Relaxed structures from a DFT study of the asymmetric 67° grain boundary (1 -2 0)/(-1 -4 2) in MnP-type RhSi

They can include metastable forms and reference structures, such as a clean host or a free molecule. Learned potentials proposed many of the starting structures, and made any amorphous part.

A form of the boundary (158 Rh and 158 Si atoms), relaxed in r2SCAN:
316
Lattice="12.7749 0 0.0116 6.3697 11.4965 0.0118 1.7296 -3.2354 29.8115" pbc="T T T"
Rh 5.072 8.629 0.04
Si 9.192 9.623 0.289
Si 15.587 9.602 0.328
Si 5.998 4.543 0.433
Si 12.423 4.549 0.456
Rh 8.271 5.532 0.737
Rh 14.673 5.533 0.749
Rh 10.861 11.301 0.735
Rh 17.25 11.286 0.775
Si 6.763 0.751 1.024
Si 13.162 0.76 1.017
Si 9.924 7.235 1.21
Si 16.331 7.226 1.244
Rh 5.092 2.457 1.417
Rh 11.487 2.455 1.475
Rh 7.661 8.207 1.504
Rh 14.062 8.195 1.578
Si 2.818 3.406 1.741
Si 9.223 3.416 1.742
Si 6.005 9.908 2.017
Si 12.37 9.907 1.992
Rh 4.463 5.118 2.225
Rh 10.883 5.135 2.196
Rh 8.288 10.866 2.267
Rh 14.665 10.86 2.3
Si 6.714 6.113 2.458
Si 13.137 6.11 2.511
Si 9.954 1.048 2.716
Si 3.613 1.059 2.742
Rh 7.669 2.013 3.002
Rh 14.093 2.017 3
Rh 5.098 7.804 3.032
Rh 11.461 7.8 2.978
Si 9.199 8.777 3.252
Si 15.64 8.803 3.29
Si 5.941 3.622 3.366
Si 12.441 3.714 3.397
Rh 8.282 4.708 3.609
Rh 14.662 4.7 3.705
Rh 10.866 10.455 3.815
Rh 17.302 10.48 3.833
Si 13.16 -0.068 4.044
Si 6.731 -0.024 4.028
Si 9.946 6.393 4.181
Si 16.34 6.384 4.208
Rh 11.491 1.648 4.453
Rh 7.676 7.333 4.522
Rh 14.093 7.377 4.498
Rh 5.048 1.595 4.641
Si 2.806 2.551 4.769
Si 9.242 2.584 4.762
Si 12.384 9.007 4.925
Rh 10.859 4.34 5.087
Si 6.03 9.087 5.083
Rh 4.43 4.268 5.223
Si 6.588 5.185 5.173
Rh 14.702 10.073 5.18
Rh 8.308 10.002 5.26
Si 13.116 5.3 5.489
Si 3.552 0.214 5.917
Rh 5.157 6.99 5.904
Si 10.019 0.309 5.951
Rh 7.685 1.209 5.954
Rh 14.086 1.161 6.024
Rh 11.476 6.939 6.002
Si 9.293 7.932 6.164
Si 15.672 8.103 6.244
Si 12.386 2.907 6.295
Rh 8.28 4.094 6.402
Si 6.07 2.958 6.457
Rh 14.641 3.898 6.596
Rh 10.867 9.597 6.793
Rh 17.363 9.783 6.846
Si 12.989 10.617 6.774
Si 16.267 5.545 7.049
Si 7.581 6.296 6.969
Si 7.034 10.367 7.183
Si 10.388 5.152 7.278
Rh 14.041 6.617 7.34
Rh 5.137 0.694 7.732
Rh 4.388 3.442 8.03
Si 12.433 8.209 8.004
Rh 14.649 9.592 7.984
Si 2.139 2.12 8.058
Rh 9.613 0.687 8.349
Si 11.518 2.149 8.288
Rh 7.296 2.481 8.417
Rh 16.575 7.531 8.413
Si 8.858 7.557 8.546
Rh 6.496 7.06 8.83
Rh 12.311 -0.019 8.898
Si 7.292 0.184 8.878
Si 13.736 4.69 8.901
Si 3.566 -0.619 8.984
Rh 8.662 5.174 9.06
Si 4.749 5.481 9.081
Si 18.189 9.145 9.148
Rh 11.357 4.336 9.33
Rh 7.88 9.575 9.334
Si 9.367 2.841 9.513
Rh 10.604 8.711 9.639
Si 14.671 8.147 9.787
Si 5.65 2.154 9.93
Rh 13.424 2.427 9.917
Rh 3.352 1.608 10.023
Rh 12.717 6.794 10.03
Si 10.378 6.314 10.258
Si 10.526 -0.473 10.438
Si 1.399 0.195 10.405
Rh 15.382 5.942 10.402
Rh 5.451 -0.234 10.544
Si 6.751 5.547 10.598
Rh 8.195 -1.051 10.706
Si 15.105 3.655 11.038
Rh 4.696 4.131 10.976
Rh 16.685 8.634 11.14
Si 12.562 8.994 11.082
Rh 7.415 3.326 11.164
Si 11.47 2.883 11.28
Si 8.907 8.332 11.369
Rh 9.5 1.497 11.56
Rh 6.571 7.78 11.584
Rh 12.176 0.652 11.834
Si 7.15 0.956 11.783
Si 17.348 6.397 11.89
Si 3.511 0.225 12.016
Rh 8.715 5.926 11.961
Si 13.73 5.642 12.069
Rh 11.388 5.099 12.222
Rh 1.522 -1.16 12.391
Si 18.302 9.814 12.466
Si 9.387 3.672 12.611
Rh 10.596 9.495 12.592
Si 14.709 9.061 12.695
Rh 13.467 3.274 12.783
Si 5.745 2.944 12.87
Rh 3.389 2.422 12.992
Rh 12.696 7.674 13.097
Rh 15.399 6.855 13.344
Si 10.349 7.136 13.261
Si 14.153 1.032 13.375
Si 10.548 0.315 13.543
Rh 5.496 0.576 13.497
Si 6.737 6.401 13.488
Rh 8.208 -0.245 13.665
Rh 4.719 5.01 13.875
Si 15.141 4.482 14.014
Rh 7.419 4.164 14.081
Si 12.569 9.841 14.119
Si 11.501 3.746 14.219
Rh 16.673 9.429 14.184
Si 8.964 9.143 14.331
Rh 6.598 8.603 14.451
Rh 9.506 2.341 14.626
Rh 12.197 1.515 14.839
Si 7.169 1.77 14.765
Si 17.372 7.215 14.844
Si 3.53 1.062 14.967
Si 13.732 6.506 15.047
Rh 8.705 6.761 14.972
Rh 11.395 5.936 15.185
Rh 14.304 -0.326 15.361
Si 11.937 -0.866 15.48
Rh 4.228 -1.153 15.628
Si 9.401 4.531 15.592
Si 8.332 -1.564 15.692
Rh 13.482 4.113 15.73
Si 5.76 3.795 15.797
Rh 16.183 3.266 15.937
Rh 12.694 8.522 16.147
Si 14.165 1.875 16.324
Rh 15.405 7.7 16.314
Si 10.354 7.962 16.268
Si 6.748 7.245 16.436
Rh 5.502 1.421 16.467
Si 10.552 1.141 16.551
Rh 8.205 0.603 16.715
Rh 17.512 5.854 16.82
Si 15.156 5.332 16.942
Rh 7.435 5.003 17.029
Si 6.193 -0.784 17.116
Rh 10.306 -1.219 17.22
Si 11.515 4.604 17.201
Si 2.6 -1.537 17.346
Rh 19.379 9.436 17.421
Rh 9.513 3.177 17.59
Si 7.172 2.635 17.742
Si 17.39 8.052 17.796
Si 3.554 1.88 17.921
Rh 12.187 2.351 17.85
Si 13.751 7.32 18.028
Rh 8.726 7.624 17.978
Rh 14.33 0.496 18.228
Rh 11.401 6.78 18.252
Si 11.995 -0.056 18.442
Si 9.432 5.394 18.532
Rh 13.487 4.95 18.647
Si 8.339 -0.717 18.729
Rh 4.216 -0.357 18.671
Rh 16.205 4.145 18.836
Si 5.796 4.622 18.773
Rh 12.707 9.327 19.106
Si 14.15 2.73 19.214
Rh 15.451 8.511 19.268
Rh 5.52 2.334 19.409
Si 19.502 8.082 19.406
Si 10.376 8.749 19.374
Si 10.523 1.962 19.554
Rh 8.185 1.483 19.782
Rh 17.55 6.669 19.789
Rh 7.478 5.85 19.895
Si 15.252 6.123 19.882
Si 6.23 0.13 20.024
Rh 10.297 -0.435 20.173
Si 11.534 5.436 20.299
Rh 13.021 -1.298 20.478
Rh 9.544 3.941 20.482
Si 2.712 -0.868 20.664
Si 16.152 2.796 20.73
Rh 12.239 3.103 20.751
Si 17.336 8.896 20.828
Si 7.165 3.587 20.91
Si 13.609 8.093 20.933
Rh 8.59 8.296 20.913
Rh 14.406 1.217 20.981
Si 12.043 0.72 21.266
Rh 4.326 0.746 21.398
Rh 13.605 5.796 21.394
Si 9.383 6.128 21.524
Rh 11.288 7.589 21.463
Si 5.988 6.156 21.742
Rh 6.253 -1.316 21.827
Si 8.468 0.067 21.808
Rh 16.513 4.835 21.781
Rh 15.764 7.582 22.08
Rh 6.86 1.659 22.472
Si 10.513 3.125 22.533
Si 13.868 -2.091 22.629
Si 13.32 1.98 22.843
Si 4.634 2.732 22.762
Si 7.913 -2.34 23.038
Rh 3.538 -1.507 22.965
Rh 10.035 -1.32 23.018
Rh 6.26 4.379 23.216
Rh 12.621 4.182 23.41
Si 14.831 5.318 23.354
Si 8.515 5.37 23.517
Si 5.229 0.174 23.567
Si 11.608 0.344 23.648
Rh 9.425 1.338 23.81
Rh 6.815 7.116 23.788
Rh 15.744 1.287 23.908
Rh 13.216 7.067 23.858
Si 10.882 7.968 23.86
Si 17.349 8.063 23.895
Si 7.785 2.976 24.323
Rh 6.199 -1.796 24.632
Rh 12.593 -1.726 24.551
Si 14.313 3.092 24.639
Rh 16.472 4.009 24.588
Si 14.871 -0.811 24.729
Rh 10.042 3.937 24.724
Si 8.517 -0.731 24.886
Si 11.659 5.693 25.05
Si 18.095 5.725 25.043
Rh 15.854 6.682 25.17
Rh 6.808 0.9 25.314
Rh 13.225 0.944 25.29
Rh 9.41 6.628 25.358
Si 4.561 1.893 25.603
Si 10.955 1.884 25.631
Si 7.741 8.345 25.768
Si 14.17 8.3 25.784
Rh 3.6 -2.203 25.978
Rh 10.036 -2.178 25.997
Rh 6.24 3.576 26.107
Rh 12.62 3.568 26.203
Si 8.461 4.562 26.415
Si 14.96 4.655 26.446
Si 5.261 -0.526 26.522
Si 11.702 -0.5 26.56
Rh 9.44 0.476 26.834
Rh 15.804 0.473 26.779
Rh 6.808 6.26 26.812
Rh 13.232 6.264 26.809
Si 10.947 7.229 27.095
Si 17.288 7.218 27.07
Si 7.765 2.167 27.301
Si 14.187 2.163 27.354
Rh 6.237 -2.583 27.512
Rh 12.614 -2.589 27.545
Rh 10.018 3.142 27.616
Rh 16.438 3.159 27.587
Si 8.532 -1.63 27.82
Si 14.896 -1.632 27.795
Si 11.679 4.86 28.069
Si 18.084 4.871 28.071
Rh 6.839 0.082 28.234
Rh 13.241 0.069 28.307
Rh 9.414 5.821 28.336
Rh 15.809 5.82 28.394
Si 10.977 1.041 28.601
Si 4.571 1.05 28.568
Si 7.74 7.516 28.794
Si 14.138 7.526 28.788
Rh 3.651 -3.009 29.036
Rh 10.041 -3.025 29.077
Rh 6.228 2.744 29.063
Rh 12.631 2.745 29.074
Si 8.478 3.728 29.356
Si 14.904 3.733 29.379
Si 5.314 -1.325 29.484
Si 11.709 -1.346 29.523
Rh 9.438 -0.362 29.803
Rh 15.829 -0.353 29.771
Rh 13.193 5.403 29.82

A form of the boundary (172 Rh and 172 Si atoms), relaxed in r2SCAN:
344
Lattice="12.7749 0 -0.0062 6.3697 11.4965 -0.0023 3.4594 -0.0404 32.4386" pbc="T T T"
Rh 5.077 2.883 0.021
Rh 11.469 2.881 0.015
Si 2.812 3.857 0.284
Si 9.204 3.852 0.295
Si 6.014 10.302 0.46
Si 12.396 10.3 0.455
Rh 10.863 5.551 0.722
Rh 8.272 11.291 0.723
Rh 4.478 5.541 0.768
Rh 14.653 11.277 0.763
Si 6.754 6.507 1.035
Si 13.132 6.514 0.997
Si 3.558 1.484 1.234
Si 9.931 1.479 1.222
Rh 7.662 2.456 1.512
Rh 14.062 2.455 1.51
Rh 5.093 8.203 1.495
Rh 11.471 8.218 1.46
Si 15.599 9.192 1.74
Si 9.202 9.175 1.751
Si 12.376 4.142 1.966
Si 5.996 4.151 2.027
Rh 10.849 10.89 2.21
Rh 17.266 10.879 2.228
Rh 8.28 5.097 2.292
Rh 14.654 5.105 2.259
Si 6.723 0.382 2.494
Si 13.156 0.363 2.508
Si 9.929 6.8 2.681
Si 16.31 6.802 2.693
Rh 11.457 2.046 2.982
Rh 5.078 2.068 3.045
Rh 7.696 7.761 3.004
Rh 14.058 7.783 2.952
Si 2.839 3.031 3.282
Si 9.207 3.033 3.272
Si 6.07 9.484 3.394
Si 12.382 9.483 3.435
Rh 8.286 10.434 3.723
Rh 14.658 10.478 3.662
Rh 10.87 4.708 3.764
Rh 4.455 4.767 3.79
Si 6.759 5.694 4.034
Si 13.092 5.696 3.962
Si 3.557 0.599 4.191
Si 9.935 0.668 4.231
Rh 5.134 7.433 4.4
Rh 11.456 7.377 4.402
Rh 7.661 1.646 4.483
Rh 14.046 1.601 4.48
Si 15.58 8.372 4.686
Si 9.232 8.312 4.765
Si 12.315 3.229 4.963
Si 5.961 3.264 5.139
Rh 17.265 10.109 5.072
Rh 14.654 4.256 5.163
Rh 8.324 4.29 5.325
Rh 10.875 9.979 5.258
Si 13.112 11.079 5.408
Si 6.776 11.063 5.55
Si 16.224 5.983 5.815
Rh 13.975 6.897 5.829
Rh 5.064 1.237 5.86
Si 10.127 5.957 5.874
Rh 11.474 1.155 6.076
Rh 7.877 6.914 6.136
Si 9.193 2.121 6.241
Si 2.829 2.242 6.228
Si 6.168 8.645 6.22
Rh 5.658 5.271 6.288
Si 12.306 8.394 6.422
Rh 14.707 9.733 6.448
Rh 8.298 9.636 6.724
Si 13.019 4.77 6.84
Rh 10.851 3.791 6.886
Rh 16.827 8.092 6.949
Si 9.97 11.245 7.099
Si 16.748 10.785 7.341
Rh 1.334 0.834 7.482
Si 7.652 4.717 7.507
Si 4.275 4.158 7.821
Rh 11.574 6.337 7.859
Si 13.032 10.382 7.926
Rh 14.691 3.651 8.034
Si 12.325 2.254 8.091
Si 8.692 7.845 8.176
Rh 10.951 9.109 8.171
Rh 3.919 1.773 8.437
Si 8.918 1.57 8.511
Rh 13.76 8.07 8.508
Si 5.256 7.497 8.725
Rh 6.614 1.034 8.873
Rh 15.969 6.139 8.878
Si 13.642 5.699 9.049
Si 7.378 10.301 9.013
Si 10.074 4.934 9.125
Rh 15.106 10.691 9.149
Rh 5.908 5.349 9.181
Si 11.044 11.179 9.291
Rh 17.775 9.823 9.364
Rh 7.997 3.609 9.551
Si 5.603 3.001 9.73
Si 15.781 8.398 9.74
Rh 10.662 2.747 9.768
Si 14.718 2.249 9.904
Rh 7.126 7.963 10.038
Rh 12.763 0.839 10.142
Rh 9.815 7.169 10.138
Si 12.11 7.736 10.078
Si 10.431 0.362 10.374
Rh 2.652 0.064 10.55
Si 7.873 5.764 10.596
Rh 11.892 5.321 10.726
Si 4.15 5.019 10.817
Si 13.174 11.146 10.768
Rh 14.588 4.466 10.893
Rh 11.117 9.745 11.142
Si 8.766 9.241 11.191
Si 12.601 3.023 11.256
Rh 13.837 8.903 11.314
Rh 3.924 2.657 11.426
Si 9.004 2.379 11.53
Si 17.922 8.462 11.452
Rh 6.651 1.861 11.705
Rh 15.927 7.066 11.804
Rh 5.844 6.212 12.041
Si 13.573 6.527 11.975
Rh 8.774 0.005 12.116
Si 4.62 0.464 12.112
Si 9.958 5.808 12.185
Si 20.154 11.24 12.245
Rh 17.822 10.674 12.347
Rh 7.963 4.409 12.548
Si 5.595 3.86 12.726
Rh 10.652 3.567 12.781
Si 15.815 9.273 12.789
Si 14.726 3.141 12.916
Rh 7.131 8.85 12.919
Si 12.176 8.534 13.041
Rh 9.824 8.001 13.153
Rh 12.739 1.748 13.304
Si 10.397 1.198 13.45
Rh 2.662 0.932 13.556
Si 7.825 6.609 13.555
Si 6.787 0.492 13.677
Rh 11.928 6.167 13.683
Si 16.973 5.878 13.766
Rh 14.627 5.333 13.884
Rh 11.14 10.588 14.059
Rh 13.846 9.755 14.248
Si 8.786 10.055 14.193
Si 12.618 3.927 14.315
Rh 3.947 3.509 14.433
Si 17.942 9.344 14.391
Si 9.014 3.221 14.509
Rh 6.656 2.681 14.646
Rh 15.936 7.925 14.776
Rh 5.854 7.092 15.001
Si 13.593 7.374 14.952
Si 4.644 1.286 15.062
Si 9.954 6.66 15.15
Rh 8.751 0.844 15.168
Si 13.793 0.577 15.266
Rh 11.448 0.028 15.403
Rh 7.946 5.257 15.542
Si 5.597 4.716 15.706
Rh 10.648 4.433 15.787
Si 15.812 10.108 15.789
Si 14.756 4.007 15.904
Rh 7.139 9.681 15.892
Si 12.198 9.401 15.992
Rh 9.84 8.85 16.116
Rh 12.748 2.609 16.325
Si 10.39 2.057 16.448
Rh 15.45 1.778 16.548
Si 7.832 7.451 16.536
Si 6.776 1.351 16.652
Si 16.992 6.743 16.734
Rh 11.941 7.025 16.653
Rh 14.642 6.202 16.898
Rh 11.14 11.431 17.037
Si 8.795 10.881 17.174
Si 12.634 4.799 17.291
Rh 13.838 10.614 17.273
Rh 16.734 4.366 17.439
Si 17.944 10.172 17.379
Si 8.996 4.084 17.488
Rh 6.652 3.534 17.664
Rh 15.933 8.777 17.794
Si 13.574 8.237 17.931
Si 4.646 2.115 18.05
Rh 18.642 7.949 18.008
Si 9.971 7.531 18.125
Si 13.802 1.403 18.248
Rh 8.742 1.703 18.192
Rh 11.448 0.871 18.382
Rh 7.961 6.126 18.556
Si 5.615 5.581 18.675
Rh 10.661 5.292 18.757
Si 15.801 10.967 18.763
Si 14.763 4.849 18.885
Rh 19.927 10.526 18.884
Si 12.191 10.261 18.99
Rh 9.849 9.711 19.136
Rh 12.764 3.458 19.287
Si 10.413 2.925 19.399
Rh 15.457 2.608 19.521
Si 7.862 8.318 19.525
Si 6.774 2.186 19.651
Si 16.994 7.598 19.714
Rh 11.936 7.891 19.659
Rh 14.626 7.05 19.892
Rh 4.766 0.784 20.093
Si 2.434 0.219 20.195
Si 12.63 5.65 20.256
Si 17.968 10.994 20.328
Rh 13.814 11.453 20.325
Rh 16.744 5.246 20.4
Si 9.015 4.932 20.466
Rh 6.661 4.392 20.637
Rh 15.937 9.597 20.735
Si 13.584 9.079 20.91
Si 4.666 2.996 20.988
Rh 18.664 8.801 21.014
Rh 8.751 2.555 21.126
Si 13.823 2.218 21.249
Si 9.988 8.436 21.184
Rh 11.471 1.714 21.299
Rh 8 6.993 21.547
Si 18.438 6.439 21.623
Si 9.414 0.312 21.672
Rh 10.697 6.138 21.714
Si 14.716 5.694 21.844
Rh 19.936 11.395 21.89
Si 12.157 11.096 22.066
Rh 12.773 4.29 22.302
Rh 9.825 10.619 22.298
Rh 15.463 3.495 22.402
Si 10.478 3.722 22.362
Si 7.871 9.21 22.537
Si 6.807 3.06 22.701
Si 16.985 8.458 22.71
Rh 11.927 8.712 22.673
Rh 14.591 7.849 22.889
Si 11.545 0.279 23.149
Rh 4.813 1.635 23.076
Rh 7.482 0.768 23.291
Rh 16.68 6.109 23.259
Si 12.514 6.524 23.315
Si 15.21 1.158 23.427
Si 8.947 5.76 23.391
Rh 6.619 5.32 23.563
Rh 15.975 10.425 23.568
Si 17.332 3.962 23.715
Rh 8.828 3.389 23.932
Si 13.671 9.888 23.929
Rh 18.669 9.686 24.003
Rh 11.637 2.349 24.269
Si 13.896 3.614 24.264
Si 10.263 9.204 24.349
Rh 7.897 7.808 24.406
Si 9.556 1.076 24.514
Rh 11.015 5.121 24.581
Si 18.314 7.3 24.62
Si 14.936 6.742 24.933
Rh 21.254 10.624 24.958
Si 5.84 0.674 25.099
Si 12.618 0.213 25.341
Rh 5.762 3.367 25.491
Si 9.569 6.688 25.601
Rh 11.738 7.667 25.554
Rh 14.29 1.823 25.717
Rh 7.882 1.725 25.993
Si 10.283 3.065 26.018
Si 16.421 2.813 26.22
Rh 16.93 6.187 26.152
Si 19.76 9.216 26.212
Si 13.395 9.338 26.199
Rh 14.711 4.544 26.305
Rh 11.114 10.304 26.364
Rh 8.614 4.562 26.611
Si 6.364 5.475 26.625
Si 12.461 5.502 26.567
Rh 17.525 10.222 26.58
Si 15.812 0.396 26.891
Si 9.476 0.38 27.032
Rh 14.265 7.169 27.115
Rh 11.713 1.48 27.182
Rh 7.934 7.203 27.278
Si 16.627 8.194 27.301
Rh 5.323 1.349 27.368
Si 10.273 8.229 27.477
Si 13.356 3.147 27.676
Si 7.009 3.086 27.754
Rh 17.454 4.026 28.04
Rh 11.133 4.082 28.038
Rh 14.928 9.813 27.957
Rh 8.542 9.858 27.96
Si 12.653 10.79 28.21
Si 19.032 10.859 28.25
Si 15.829 5.765 28.407
Si 9.497 5.762 28.478
Rh 18.133 6.691 28.65
Rh 14.302 1.024 28.717
Rh 11.718 6.75 28.676
Rh 7.93 0.98 28.778
Si 10.206 1.975 29.005
Si 16.519 1.975 29.047
Si 13.381 8.425 29.168
Si 19.749 8.428 29.159
Rh 14.892 3.697 29.436
Rh 17.51 9.391 29.396
Rh 8.53 3.675 29.488
Rh 11.131 9.413 29.459
Si 6.279 4.656 29.747
Si 12.659 4.659 29.759
Si 9.432 11.095 29.932
Si 15.865 11.077 29.946
Rh 14.308 6.361 30.149
Rh 5.322 0.579 30.212
Rh 11.74 0.568 30.23
Rh 7.934 6.354 30.181
Si 16.592 7.308 30.414
Si 10.213 7.316 30.475
Si 6.99 2.267 30.7
Si 13.386 2.283 30.689
Rh 17.495 3.255 30.945
Rh 8.527 9.003 30.931
Rh 14.926 9.002 30.928
Rh 11.117 3.24 30.98
Si 12.657 9.98 31.219
Si 19.03 9.975 31.206
Si 9.457 4.944 31.443
Si 15.834 4.952 31.406
Rh 7.936 0.182 31.677
Rh 14.317 0.168 31.717
Rh 11.725 5.907 31.719
Rh 18.11 5.917 31.673
Si 10.192 1.158 31.985
Si 16.575 1.156 31.98
Si 13.385 7.606 32.145
Si 19.776 7.601 32.156
Rh 11.119 8.577 32.425
Rh 17.511 8.576 32.42
